Relaxed structures from a DFT study of an O vacancy near the interface of monoclinic HfO2(001) on amorphous SiO2

They can include metastable forms and reference structures, such as a clean host or a free molecule. Learned potentials proposed many of the starting structures, and made any amorphous part.

A periodic cell (Hf50O177Si39), relaxed in r2SCAN:
266
Lattice="11.4649 0 0 0.1224 11.5557 0 0 0 26.6217" pbc="T T T"
O 10.457 1.844 0.113
O 0.485 4.088 0.061
O 2.865 8.649 0.098
O 7.904 8.849 0.113
O 3.416 11.329 0.091
O 1.16 6.733 0.205
O 6.131 4.166 0.307
O 2.748 2.306 0.518
O 9.584 5.308 0.511
O 0.564 9.309 0.516
O 7.421 0.256 0.64
O 5.452 7.01 0.746
Hf 5.644 11.412 0.707
Hf 3.543 6.783 0.935
Hf 9.971 9.015 0.975
Hf 0.75 2.236 1.227
Hf 7.737 4.488 1.253
Hf 9.099 0.782 1.411
Hf 4.705 3.197 1.391
Hf 0.11 5.588 1.582
Hf 2.389 10.102 1.557
Hf 6.809 7.987 1.683
O 1.169 0.315 1.779
O 8.287 2.684 1.817
O 3.593 4.908 1.751
O 5.837 9.722 1.89
O 10.61 7.353 1.999
O 5.455 1.451 2.367
O 10.116 10.686 2.41
O 0.898 3.773 2.549
O 7.731 6.163 2.475
O 3.277 8.35 2.569
O 10.796 1.748 2.748
O 8.6 8.667 2.724
O 6.275 4.02 2.832
O 1.648 6.27 2.83
O 3.852 10.972 2.767
O 3.53 2.858 3.236
O 10.309 5.113 3.228
O 8.131 0.558 3.299
O 1.241 9.738 3.282
O 5.872 7.577 3.5
Hf 0.203 0.005 3.661
Hf 7.136 2.297 3.696
Hf 2.607 4.622 3.702
Hf 9.483 6.969 3.715
Hf 4.826 9.349 3.748
Hf 3.967 1.056 4.032
Hf 1.768 7.929 4.134
Hf 8.663 10.298 4.104
Hf 10.853 3.355 4.161
Hf 6.31 5.686 4.181
O 1.932 0.788 4.41
O 8.85 3.046 4.505
O 4.314 5.384 4.484
O 6.648 10.029 4.453
O 11.221 7.554 4.564
O 5.861 1.31 5.037
O 1.309 3.633 5.11
O 8.219 5.925 5.122
O 10.548 10.547 5.054
O 3.647 8.243 5.163
O 11.147 1.468 5.34
O 4.365 10.723 5.342
O 6.598 3.778 5.395
O 2.063 6.076 5.429
O 8.947 8.382 5.377
O 3.595 2.044 5.913
O 1.363 8.965 5.929
O 8.28 11.284 5.939
O 10.5 4.381 5.969
O 5.956 6.583 6.061
Hf 1.591 1.734 6.291
Hf 10.852 8.61 6.347
Hf 6.277 10.954 6.295
Hf 8.48 4.053 6.356
Hf 3.929 6.346 6.389
Hf 9.909 0.409 6.714
Hf 5.32 2.744 6.725
Hf 3.112 9.643 6.745
Hf 0.78 5.054 6.8
Hf 7.706 7.335 6.793
O 2.144 11.438 7.039
O 8.962 2.223 7.116
O 6.712 9.109 7.091
O 4.379 4.531 7.162
O 11.332 6.852 7.243
O 6.218 1.042 7.656
O 1.669 3.343 7.729
O 10.891 10.265 7.652
O 8.585 5.645 7.776
O 4.013 7.946 7.77
O 0.111 1.285 7.949
O 4.788 10.516 7.922
O 7.023 3.623 8.008
O 9.361 8.18 8.035
O 2.457 5.905 8.069
O 8.848 0.08 8.53
O 2.028 9.292 8.523
O 4.294 2.428 8.557
O 11.172 4.703 8.631
O 6.67 7.02 8.691
Hf 7.928 1.871 8.905
Hf 5.671 8.794 8.933
Hf 1.112 11.112 8.878
Hf 3.344 4.204 9.007
Hf 10.248 6.507 9.079
Hf 4.724 0.588 9.285
Hf 0.193 2.89 9.382
Hf 9.409 9.821 9.351
Hf 7.11 5.199 9.451
Hf 2.506 7.543 9.471
O 2.729 0.249 9.669
O 7.413 9.523 9.698
O 9.66 2.465 9.831
O 5.111 4.869 9.906
O 0.545 7.084 9.942
O 6.611 0.835 10.244
O 11.295 10.106 10.207
O 2.059 3.161 10.337
O 8.979 5.38 10.401
O 4.444 7.722 10.403
O 0.491 0.981 10.541
O 5.149 10.218 10.488
O 7.36 3.288 10.551
O 2.853 5.59 10.691
O 9.708 7.907 10.745
O 4.346 1.598 11.091
O 2.121 8.81 11.13
O 9.004 10.917 11.13
O 11.29 3.865 11.263
Hf 2.343 1.2 11.545
Hf 9.256 3.625 11.576
O 6.731 6.106 11.551
Hf 7.08 10.435 11.562
Hf 4.727 5.898 11.689
Hf 0.14 8.219 11.742
Hf 6.151 2.192 11.802
Hf 10.801 11.483 11.812
Hf 3.877 9.438 11.889
Hf 1.605 4.556 12.092
O 3.029 11.115 12.35
Hf 8.438 7.027 12.389
O 7.536 8.749 12.365
O 5.038 3.833 12.566
O 1.487 6.865 12.637
O 9.69 1.646 12.677
O 11.029 9.807 12.745
O 7.259 0.626 12.823
O 2.611 2.849 12.903
O 4.033 7.698 13.02
O 5.465 10.46 13.035
O 7.656 3.032 13.074
O 9.342 4.94 13.084
O 0.691 0.67 13.151
O 10.511 7.049 13.186
O 3.302 5.388 13.367
Si 8.326 1.646 13.55
O 4.905 1.546 13.628
Si 4.067 3.036 13.645
O 0.461 4.736 13.661
Si 2.739 6.898 13.66
Si 10.585 5.557 13.944
Si 5.237 11.541 14.211
O 1.609 9.895 14.325
O 8.156 6.99 14.388
Si 0.865 11.363 14.507
O 2.325 7.509 15.109
O 4.023 11.079 15.121
O 8.426 1.475 15.171
O 4.011 3.32 15.194
O 10.851 11.095 15.179
O 6.465 11.51 15.261
O 10.374 5.342 15.537
Si 1.653 8.899 15.612
O 9.009 9.206 15.594
O 1.611 0.545 15.676
Si 8.317 7.718 15.798
Si 7.591 0.432 16.098
O 0.12 8.738 16.109
Si 10.393 9.85 16.13
Si 2.971 4.14 16.221
Si 2.973 11.259 16.32
O 3.927 5.477 16.505
O 6.853 7.857 16.45
O 2.49 9.747 16.731
O 9.204 7.01 16.987
Si 10.348 5.864 17.063
O 3.48 0.546 17.528
O 0.351 6.429 17.467
O 7.201 0.772 17.628
O 3.09 3.225 17.598
O 4.57 7.842 17.62
O 10.16 10.379 17.638
Si 6.103 8.347 17.778
O 6.329 9.939 17.837
Si 4.09 6.3 17.865
O 10.022 4.778 18.26
Si 2.951 1.84 18.374
O 1.414 1.512 18.749
O 2.713 6.286 18.678
Si 6.921 11.139 18.733
O 5.214 5.601 18.808
Si 1.152 6.509 18.87
O 6.659 7.738 19.187
Si 9.915 10.717 19.2
O 10.534 0.544 19.54
O 0.965 7.963 19.498
O 8.315 10.798 19.475
O 3.878 1.936 19.693
Si 10.693 4.489 19.739
O 5.742 11.492 19.749
Si 0.298 1.517 19.914
O 0.561 5.389 19.864
Si 6.127 6.374 19.889
O 11.095 2.965 19.992
O 10.541 9.593 20.17
O 7.353 5.433 20.296
O 1.681 10.245 20.485
Si 4.694 0.92 20.638
Si 0.56 9.067 20.556
O 9.743 4.871 20.985
O 5.255 6.698 21.234
O 1.04 1.082 21.311
O 3.568 0.121 21.524
O 5.812 1.72 21.478
Si 8.268 5.041 21.564
Si 2.098 11.333 21.627
O 5.127 4.148 21.964
O 0.531 8.513 22.08
O 7.68 3.637 22.182
Si 6.193 3 22.368
Si 4.932 5.683 22.45
O 8.246 6.26 22.655
O 3.469 5.822 23.069
O 1.682 10.653 23.066
Si 0.728 9.359 23.443
O 5.933 5.905 23.709
O 6.016 2.454 23.891
Si 7.329 6.644 23.951
O 10.752 9.815 23.992
O 10.089 0.707 24.34
O 7.048 8.198 24.256
O 11.202 2.99 24.42
O 1.679 4.683 24.387
Si 3.192 5.187 24.543
O 8.245 10.424 24.512
O 3.486 1.445 24.591
O 1.328 8.412 24.605
O 10.666 5.504 24.752
Si 9.772 10.774 24.82
Si 4.772 2.436 24.9
O 4.126 3.907 24.917
Si 0.292 4.366 25.07
Si 11.056 1.619 25.213
O 8.084 6.037 25.26
Si 7.23 9.431 25.307
O 1.089 1.074 25.68
O 3.443 6.243 25.685
O 5.901 10.22 25.73
Si 9.623 6.218 25.756
Si 2.725 1.1 25.983
O 10.092 7.723 26.003
Si 1.367 8.219 26.201
O 5.182 1.838 26.373
O 9.941 10.775 26.439

A periodic cell (Hf50O177Si39, charge -1, net moment 1 μB), relaxed in r2SCAN:
266
Lattice="11.4649 0 0 0.1224 11.5557 0 0 0 26.6217" pbc="T T T"
O 10.489 1.851 0.115
O 0.525 4.092 0.059
O 2.878 8.651 0.101
O 7.931 8.844 0.116
O 3.443 11.331 0.086
O 1.167 6.742 0.207
O 6.161 4.17 0.304
O 2.777 2.304 0.515
O 9.63 5.31 0.52
O 0.583 9.32 0.516
O 7.444 0.259 0.636
Hf 5.67 11.412 0.701
O 5.454 7.014 0.768
Hf 3.542 6.785 0.967
Hf 9.993 9.021 0.983
Hf 0.779 2.238 1.229
Hf 7.765 4.493 1.251
Hf 9.123 0.786 1.411
Hf 4.733 3.198 1.385
Hf 0.133 5.59 1.587
Hf 2.409 10.106 1.557
Hf 6.825 7.989 1.685
O 1.192 0.318 1.776
O 8.313 2.688 1.812
O 3.616 4.899 1.751
O 5.86 9.729 1.892
O 10.633 7.358 2.003
O 5.478 1.452 2.359
O 10.137 10.69 2.41
O 0.92 3.777 2.548
O 7.755 6.167 2.47
O 3.298 8.359 2.574
O 10.819 1.75 2.746
O 8.619 8.671 2.726
O 6.3 4.022 2.827
O 1.689 6.277 2.817
O 3.872 10.974 2.768
O 3.555 2.858 3.233
O 10.334 5.118 3.232
O 8.152 0.561 3.295
O 1.26 9.741 3.28
O 5.899 7.583 3.507
Hf 0.221 0.008 3.664
Hf 7.155 2.3 3.696
Hf 2.629 4.62 3.705
Hf 9.502 6.974 3.72
Hf 4.847 9.354 3.754
Hf 3.986 1.058 4.033
Hf 1.787 7.933 4.14
Hf 8.681 10.301 4.108
Hf 10.872 3.356 4.165
Hf 6.33 5.688 4.184
O 1.95 0.79 4.404
O 8.868 3.045 4.502
O 4.333 5.39 4.475
O 6.667 10.034 4.453
O 11.241 7.554 4.562
O 5.88 1.313 5.032
O 1.327 3.634 5.104
O 8.238 5.926 5.122
O 10.566 10.55 5.051
O 3.666 8.246 5.164
O 11.165 1.468 5.338
O 4.385 10.725 5.346
O 6.617 3.779 5.388
O 2.079 6.076 5.42
O 8.965 8.383 5.375
O 3.611 2.041 5.906
O 1.38 8.961 5.929
O 8.296 11.283 5.938
O 10.516 4.376 5.97
O 5.973 6.577 6.062
Hf 1.607 1.731 6.294
Hf 6.294 10.948 6.304
Hf 8.494 4.049 6.361
Hf 3.943 6.346 6.392
Hf 10.867 8.608 6.353
Hf 9.924 0.408 6.721
Hf 5.336 2.741 6.723
Hf 0.795 5.054 6.804
Hf 7.72 7.333 6.802
Hf 3.129 9.642 6.755
O 2.156 11.434 7.03
O 8.978 2.223 7.117
O 4.386 4.524 7.142
O 6.726 9.105 7.089
O 11.342 6.849 7.239
O 10.903 10.262 7.644
O 6.231 1.036 7.651
O 1.677 3.339 7.717
O 8.601 5.637 7.777
O 4.028 7.94 7.771
O 0.122 1.282 7.946
O 4.802 10.505 7.93
O 7.034 3.616 8
O 9.372 8.177 8.03
O 2.47 5.902 8.057
O 8.861 0.078 8.528
O 4.301 2.422 8.537
O 2.041 9.289 8.52
O 11.187 4.702 8.632
O 6.693 7.02 8.691
Hf 7.934 1.867 8.913
Hf 1.119 11.109 8.881
Hf 3.351 4.198 8.998
Hf 5.687 8.791 8.953
Hf 10.255 6.503 9.088
Hf 4.731 0.589 9.289
Hf 0.193 2.886 9.388
Hf 9.412 9.814 9.362
Hf 7.125 5.191 9.461
Hf 2.526 7.543 9.481
O 2.735 0.249 9.654
O 7.417 9.532 9.699
O 9.664 2.452 9.838
O 5.117 4.87 9.875
O 0.561 7.08 9.933
O 6.621 0.827 10.241
O 11.305 10.111 10.196
O 2.062 3.162 10.316
O 8.995 5.375 10.411
O 4.465 7.718 10.401
O 0.497 0.982 10.538
O 7.365 3.279 10.546
O 5.161 10.216 10.513
O 2.86 5.585 10.672
O 9.723 7.909 10.722
O 4.348 1.607 11.056
O 2.148 8.8 11.132
O 9.009 10.906 11.132
O 11.291 3.842 11.273
Hf 2.354 1.197 11.541
O 6.737 6.08 11.522
Hf 9.246 3.584 11.61
Hf 7.085 10.44 11.599
Hf 4.732 5.873 11.677
Hf 0.153 8.215 11.733
Hf 6.164 2.165 11.818
Hf 10.8 11.497 11.817
Hf 3.906 9.437 11.925
Hf 1.597 4.554 12.082
O 7.535 8.723 12.336
O 3.047 11.109 12.323
Hf 8.433 6.999 12.376
O 5.043 3.828 12.52
O 1.492 6.854 12.624
O 9.685 1.633 12.691
O 11.039 9.8 12.712
O 7.263 0.623 12.824
O 2.596 2.86 12.872
O 4.05 7.666 13.014
O 0.725 0.632 13.132
O 7.667 3.007 13.058
O 9.365 4.917 13.094
O 5.489 10.47 13.095
O 10.501 7.045 13.171
O 3.308 5.361 13.321
O 4.828 1.537 13.563
Si 8.331 1.622 13.627
Si 4.057 3.05 13.608
Si 2.755 6.861 13.638
O 0.481 4.745 13.677
Si 10.598 5.562 13.949
Si 5.116 0.02 14.275
O 8.057 6.922 14.341
O 1.644 9.815 14.265
Si 0.869 11.279 14.465
O 3.979 3.399 15.12
O 2.35 7.418 15.105
O 3.987 11.027 15.104
O 10.835 11.005 15.062
O 8.413 1.477 15.21
O 6.248 0.24 15.365
O 10.407 5.402 15.547
O 8.995 9.081 15.531
Si 1.647 8.815 15.558
O 1.569 0.44 15.676
Si 8.19 7.67 15.75
O 0.096 8.642 15.96
Si 10.369 9.763 16.01
Si 6.947 1.53 16.179
Si 2.942 11.166 16.313
O 6.726 7.921 16.361
Si 4.609 3.568 16.65
O 4.551 5.248 16.664
O 2.454 9.648 16.702
O 8.932 6.857 16.97
Si 10.185 5.85 17.083
O 3.223 3.097 17.493
O 10.221 10.299 17.514
O 3.407 0.407 17.57
O 11.495 6.621 17.628
O 4.506 7.779 17.608
O 7.223 0.81 17.663
Si 6.017 8.37 17.731
O 6.219 9.955 17.824
Si 4.103 6.216 17.856
O 2.529 6.112 18.127
O 9.963 4.659 18.202
Si 2.962 1.776 18.349
Si 6.962 11.14 18.643
O 1.393 1.614 18.706
Si 1.116 6.403 18.796
O 6.598 7.733 19.128
Si 9.964 10.574 19.073
O 4.906 5.713 19.181
O 8.365 10.652 19.34
O 10.612 0.37 19.494
O 3.874 1.836 19.68
Si 10.659 4.375 19.669
O 0.606 5.169 19.712
O 1.235 7.728 19.689
O 5.866 11.466 19.797
Si 0.284 1.447 19.864
O 10.946 2.833 20.002
Si 6.072 6.469 19.986
O 10.642 9.385 19.956
O 7.314 5.49 20.283
Si 0.63 8.944 20.522
O 1.719 10.154 20.46
Si 4.736 0.855 20.618
O 9.737 4.892 20.901
O 1.078 1.016 21.239
O 5.407 6.852 21.435
O 3.607 0.035 21.499
O 5.755 1.747 21.494
Si 8.266 5.047 21.507
Si 2.132 11.269 21.576
O 5.163 4.227 21.975
O 7.69 3.628 22.109
O 0.485 8.507 22.082
Si 6.191 3.029 22.34
Si 4.996 5.741 22.535
O 8.258 6.221 22.656
O 1.701 10.627 23.033
O 3.515 5.869 23.115
Si 0.733 9.355 23.429
O 5.972 5.87 23.825
O 6.041 2.502 23.881
Si 7.374 6.624 23.967
O 10.772 9.829 24.006
O 10.104 0.719 24.348
O 7.103 8.187 24.255
O 11.227 2.997 24.422
O 1.708 4.682 24.374
O 8.264 10.431 24.52
O 3.52 1.45 24.586
Si 3.216 5.195 24.566
O 1.339 8.416 24.601
O 10.71 5.515 24.758
Si 9.79 10.786 24.828
Si 4.803 2.447 24.894
O 4.139 3.91 24.943
Si 0.327 4.37 25.07
Si 11.083 1.625 25.213
O 8.137 6.035 25.279
Si 7.259 9.422 25.306
O 1.118 1.077 25.672
O 3.444 6.238 25.721
O 5.926 10.204 25.731
Si 9.672 6.225 25.768
Si 2.755 1.103 25.975
O 10.128 7.733 26.007
Si 1.38 8.226 26.198
O 5.216 1.84 26.364
O 9.959 10.786 26.448

A periodic cell (Hf50O177Si39, charge +1, net moment 1 μB), relaxed in r2SCAN:
266
Lattice="11.4649 0 0 0.1224 11.5557 0 0 0 26.6217" pbc="T T T"
O 10.444 1.852 0.121
O 0.48 4.09 0.065
O 2.879 8.642 0.115
O 7.903 8.838 0.101
O 3.404 11.32 0.09
O 1.157 6.738 0.188
O 6.141 4.152 0.317
O 2.742 2.302 0.527
O 9.571 5.32 0.488
O 0.573 9.309 0.522
O 7.421 0.238 0.656
Hf 5.643 11.399 0.702
O 5.456 6.988 0.751
Hf 3.546 6.773 0.938
Hf 9.975 9.015 0.965
Hf 0.743 2.233 1.231
Hf 7.746 4.478 1.26
Hf 9.099 0.778 1.416
Hf 4.709 3.188 1.403
Hf 0.109 5.59 1.575
Hf 2.389 10.098 1.562
Hf 6.811 7.978 1.676
O 1.165 0.311 1.784
O 8.285 2.674 1.83
O 3.593 4.898 1.759
O 5.824 9.703 1.878
O 10.606 7.349 1.991
O 5.459 1.445 2.379
O 10.115 10.68 2.408
O 7.732 6.154 2.481
O 0.894 3.771 2.553
O 3.275 8.34 2.577
O 8.597 8.662 2.717
O 10.792 1.744 2.753
O 6.274 4.012 2.844
O 1.646 6.264 2.824
O 3.855 10.969 2.763
O 3.529 2.85 3.245
O 10.299 5.105 3.216
O 8.139 0.555 3.314
O 1.242 9.732 3.29
O 5.877 7.567 3.504
Hf 7.131 2.285 3.703
Hf 2.601 4.611 3.699
Hf 9.475 6.96 3.703
Hf 4.822 9.335 3.741
Hf 0.322 11.554 3.66
Hf 3.964 1.045 4.033
Hf 1.765 7.92 4.13
Hf 8.659 10.287 4.1
Hf 10.845 3.351 4.158
Hf 6.305 5.677 4.181
O 1.928 0.785 4.413
O 6.642 10.035 4.438
O 8.843 3.045 4.512
O 4.308 5.371 4.491
O 11.215 7.542 4.559
O 5.855 1.297 5.047
O 1.302 3.621 5.119
O 8.215 5.913 5.13
O 10.544 10.535 5.055
O 3.643 8.228 5.164
O 11.138 1.461 5.34
O 4.352 10.711 5.331
O 6.592 3.764 5.417
O 2.054 6.061 5.433
O 8.935 8.368 5.367
O 3.591 2.033 5.928
O 1.355 8.948 5.931
O 10.494 4.372 5.975
O 8.276 11.257 5.956
O 5.95 6.554 6.071
Hf 1.584 1.729 6.288
Hf 10.844 8.597 6.331
Hf 6.266 10.947 6.281
Hf 8.474 4.043 6.361
Hf 3.924 6.326 6.385
Hf 9.903 0.406 6.706
Hf 5.311 2.734 6.736
Hf 3.105 9.634 6.73
Hf 0.774 5.039 6.801
Hf 7.701 7.317 6.783
O 2.123 11.422 7.029
O 8.947 2.215 7.119
O 6.671 9.07 7.05
O 4.368 4.519 7.186
O 11.32 6.834 7.239
O 6.211 1.034 7.658
O 10.882 10.255 7.651
O 1.662 3.333 7.75
O 8.58 5.628 7.797
O 3.997 7.929 7.766
O 0.099 1.287 7.947
O 4.777 10.514 7.894
O 9.351 8.166 8.015
O 7.016 3.613 8.05
O 2.443 5.887 8.083
O 8.873 0.097 8.544
O 2.029 9.281 8.524
O 4.286 2.419 8.582
O 11.158 4.689 8.644
O 6.668 7.001 8.71
Hf 7.931 1.868 8.915
Hf 5.651 8.768 8.89
Hf 1.104 11.102 8.859
Hf 3.323 4.183 9.021
Hf 10.228 6.484 9.059
Hf 4.721 0.572 9.269
Hf 9.406 9.812 9.313
Hf 0.172 2.877 9.394
Hf 7.096 5.184 9.481
Hf 2.483 7.523 9.453
O 7.397 9.562 9.594
O 2.723 0.25 9.65
O 9.639 2.499 9.854
O 5.097 4.843 9.942
O 0.517 7.077 9.928
O 6.604 0.83 10.23
O 11.3 10.064 10.205
O 2.033 3.14 10.374
O 4.419 7.683 10.404
O 5.116 10.187 10.423
O 0.473 0.953 10.515
O 8.962 5.398 10.461
O 7.363 3.282 10.63
O 2.826 5.547 10.724
O 9.668 7.92 10.718
O 4.356 1.552 11.131
O 2.091 8.775 11.121
O 8.997 10.861 11.115
O 11.265 3.858 11.312
Hf 2.334 1.175 11.52
Hf 7.041 10.413 11.462
Hf 9.243 3.611 11.645
O 6.705 6.072 11.592
Hf 4.703 5.882 11.701
Hf 0.133 8.218 11.706
Hf 6.158 2.158 11.829
Hf 3.858 9.402 11.842
Hf 10.797 11.433 11.781
Hf 1.587 4.524 12.138
O 7.42 8.687 12.211
Hf 8.453 7.051 12.291
O 2.987 11.072 12.323
O 9.677 1.581 12.617
O 5.04 3.757 12.643
O 1.456 6.837 12.63
O 7.221 0.538 12.764
O 11.008 9.788 12.773
O 2.614 2.792 12.942
O 5.409 10.39 12.934
O 3.996 7.694 13.029
O 0.692 0.702 13.099
O 10.509 7.01 13.078
O 7.672 2.901 13.202
O 9.237 4.97 13.164
O 3.267 5.381 13.417
Si 8.338 1.47 13.523
O 4.932 1.424 13.722
Si 4.08 2.903 13.668
O 0.402 4.713 13.717
Si 2.7 6.899 13.655
Si 10.543 5.586 13.94
Si 5.277 11.374 14.191
O 1.613 9.934 14.303
O 8.34 7.451 14.362
Si 0.971 11.445 14.464
O 8.546 0.931 15.041
O 2.237 7.527 15.097
O 6.57 11.01 15.1
O 3.997 3.238 15.216
O 4.128 10.915 15.191
O 11.018 11.271 15.286
O 1.812 0.634 15.547
O 10.324 5.554 15.554
Si 1.59 8.932 15.577
Si 8.319 7.997 15.82
O 8.855 9.831 15.865
Si 7.887 11.344 15.879
O 11.476 8.827 16.038
Si 2.989 4.056 16.202
Si 10.529 10.111 16.28
Si 3.026 11.241 16.304
O 6.851 8.009 16.433
O 3.798 5.435 16.514
O 2.38 9.787 16.73
O 9.312 7.393 16.962
Si 10.353 6.111 17.061
O 7.476 0.274 17.377
O 3.502 0.539 17.521
O 0.387 6.589 17.467
O 2.858 3.18 17.558
O 4.571 7.714 17.624
Si 6.083 8.239 17.837
O 10.387 10.567 17.795
Si 4.035 6.203 17.905
O 6.214 9.797 18.113
O 9.97 5.039 18.254
Si 2.895 1.793 18.369
O 2.678 6.232 18.74
Si 6.996 11.061 18.713
O 1.389 1.367 18.762
O 5.152 5.431 18.789
Si 1.15 6.648 18.902
O 6.724 7.472 19.109
Si 9.968 10.822 19.356
O 1.098 8.141 19.455
O 8.357 10.761 19.542
O 5.726 0.193 19.572
O 3.865 2.021 19.638
Si 10.672 4.619 19.703
O 10.469 0.687 19.776
O 11.252 3.122 19.781
O 0.437 5.638 19.922
Si 6.107 6.174 19.865
Si 0.32 1.617 19.954
O 7.301 5.211 20.297
O 10.609 9.662 20.26
O 1.71 10.409 20.484
Si 4.747 1.023 20.561
Si 0.66 9.178 20.577
O 9.713 4.777 20.981
O 5.241 6.607 21.178
O 1.115 1.251 21.345
O 3.636 0.204 21.454
O 5.856 1.759 21.452
Si 8.251 4.973 21.586
Si 2.155 11.47 21.638
O 5.137 4.118 22.024
O 0.687 8.58 22.077
O 7.705 3.61 22.303
Si 6.211 2.979 22.426
Si 4.925 5.663 22.459
O 8.213 6.267 22.58
O 3.463 5.811 23.07
O 1.741 10.76 23.065
Si 0.81 9.439 23.446
O 5.928 5.942 23.697
O 6.011 2.377 23.916
Si 7.337 6.666 23.909
O 10.808 9.861 23.957
O 7.06 8.216 24.223
O 10.079 0.723 24.34
O 11.186 3 24.425
O 1.694 4.645 24.395
Si 3.199 5.17 24.549
O 8.275 10.41 24.497
O 3.467 1.443 24.601
O 1.385 8.484 24.611
O 10.696 5.523 24.743
Si 9.797 10.777 24.808
Si 4.762 2.414 24.917
O 4.155 3.902 24.911
Si 0.297 4.367 25.073
Si 11.041 1.631 25.22
O 8.111 6.049 25.195
Si 7.245 9.434 25.292
O 1.073 1.081 25.691
O 3.443 6.229 25.689
Si 9.634 6.231 25.733
O 5.918 10.229 25.714
Si 2.709 1.095 25.994
O 10.101 7.737 25.984
Si 1.382 8.229 26.202
O 5.17 1.824 26.391
O 9.957 10.771 26.428
